Relaxed structures from a DFT study of CH2C adsorbed on Co(0001)

They can include metastable forms and reference structures, such as a clean host or a free molecule. Learned potentials proposed many of the starting structures, and made any amorphous part.

A slab (C2Co64H2, net moment 102.7 μB), relaxed in rev-vdW-DF2 with the first 32 atoms held:
68
Lattice="9.913 0 0 -4.9565 8.5849 0 0 0 22.5" pbc="T T F"
Co 0 1.431 6
Co 2.478 1.431 6
Co 4.957 1.431 6
Co 7.435 1.431 6
Co -1.239 3.577 6
Co 1.239 3.577 6
Co 3.717 3.577 6
Co 6.196 3.577 6
Co -2.478 5.723 6
Co 0 5.723 6
Co 2.478 5.723 6
Co 4.957 5.723 6
Co -3.717 7.87 6
Co -1.239 7.87 6
Co 1.239 7.87 6
Co 3.717 7.87 6
Co 1.239 0.715 8.001
Co 3.717 0.715 8.001
Co 6.196 0.715 8.001
Co 8.674 0.715 8.001
Co 0 2.862 8.001
Co 2.478 2.862 8.001
Co 4.957 2.862 8.001
Co 7.435 2.862 8.001
Co -1.239 5.008 8.001
Co 1.239 5.008 8.001
Co 3.717 5.008 8.001
Co 6.196 5.008 8.001
Co -2.478 7.154 8.001
Co 0 7.154 8.001
Co 2.478 7.154 8.001
Co 4.957 7.154 8.001
Co 0.008 1.428 10.037
Co 2.483 1.427 10.038
Co 4.967 1.426 10.042
Co 7.436 1.425 10.042
Co -1.234 3.574 10.037
Co 1.245 3.57 10.043
Co 3.725 3.574 10.039
Co 6.202 3.576 10.04
Co -2.468 5.721 10.036
Co 0.015 5.718 10.032
Co 2.477 5.716 10.034
Co 4.961 5.721 10.036
Co -3.71 7.864 10.037
Co -1.225 7.866 10.04
Co 1.246 7.873 10.046
Co 3.718 7.866 10.037
Co 1.243 0.707 11.982
Co 3.699 0.722 11.966
Co 8.7 0.721 11.966
Co 6.2 0.788 12.044
Co 0.001 2.861 11.98
Co 2.485 2.861 11.982
Co 4.954 2.876 11.98
Co 7.445 2.876 11.977
Co -1.23 5.013 11.975
Co 1.243 4.981 11.983
Co 3.718 5.012 11.978
Co 6.2 5.015 11.977
Co -0.019 7.124 12.04
Co 2.509 7.126 12.036
Co -2.465 7.153 11.977
Co 4.953 7.152 11.977
C 1.246 7.856 13.208
C 6.196 0.276 14.167
H 5.269 0.559 14.679
H 7.12 0.565 14.681

A slab (C2Co64H2, net moment 102.7 μB), relaxed in rev-vdW-DF2 with the first 32 atoms held:
68
Lattice="9.913 0 0 -4.9565 8.5849 0 0 0 22.5" pbc="T T F"
Co 0 1.431 6
Co 2.478 1.431 6
Co 4.957 1.431 6
Co 7.435 1.431 6
Co -1.239 3.577 6
Co 1.239 3.577 6
Co 3.717 3.577 6
Co 6.196 3.577 6
Co -2.478 5.723 6
Co 0 5.723 6
Co 2.478 5.723 6
Co 4.957 5.723 6
Co -3.717 7.87 6
Co -1.239 7.87 6
Co 1.239 7.87 6
Co 3.717 7.87 6
Co 1.239 0.715 8.001
Co 3.717 0.715 8.001
Co 6.196 0.715 8.001
Co 8.674 0.715 8.001
Co 0 2.862 8.001
Co 2.478 2.862 8.001
Co 4.957 2.862 8.001
Co 7.435 2.862 8.001
Co -1.239 5.008 8.001
Co 1.239 5.008 8.001
Co 3.717 5.008 8.001
Co 6.196 5.008 8.001
Co -2.478 7.154 8.001
Co 0 7.154 8.001
Co 2.478 7.154 8.001
Co 4.957 7.154 8.001
Co 2.485 1.427 10.043
Co 4.964 1.429 10.032
Co 7.439 1.43 10.032
Co -1.231 3.572 10.034
Co 3.725 3.577 10.018
Co 6.2 3.576 10.042
Co -2.475 5.72 10.042
Co 0.003 5.72 10.032
Co 2.485 5.719 10.033
Co 4.96 5.721 10.042
Co -3.713 7.863 10.018
Co -1.234 7.864 10.032
Co 1.245 7.866 10.038
Co 3.724 7.866 10.033
Co 0.011 1.434 10.058
Co 1.242 3.566 10.058
Co 1.258 0.711 12.046
Co 3.738 0.704 11.976
Co 6.198 0.713 11.973
Co 8.661 0.697 11.97
Co 2.492 2.847 12.046
Co 4.947 2.858 11.977
Co 7.421 2.86 11.973
Co -1.245 5.021 11.973
Co 1.249 5.028 11.97
Co 3.711 4.995 11.974
Co 6.191 5.011 11.983
Co -2.48 7.164 11.977
Co 0.003 7.153 11.973
Co 2.484 7.151 11.974
Co 4.964 7.166 11.974
Co -0.059 2.896 12.06
C 1.25 2.14 13.259
C 0.377 2.644 14.209
H -0.343 1.992 14.714
H 0.582 3.594 14.714
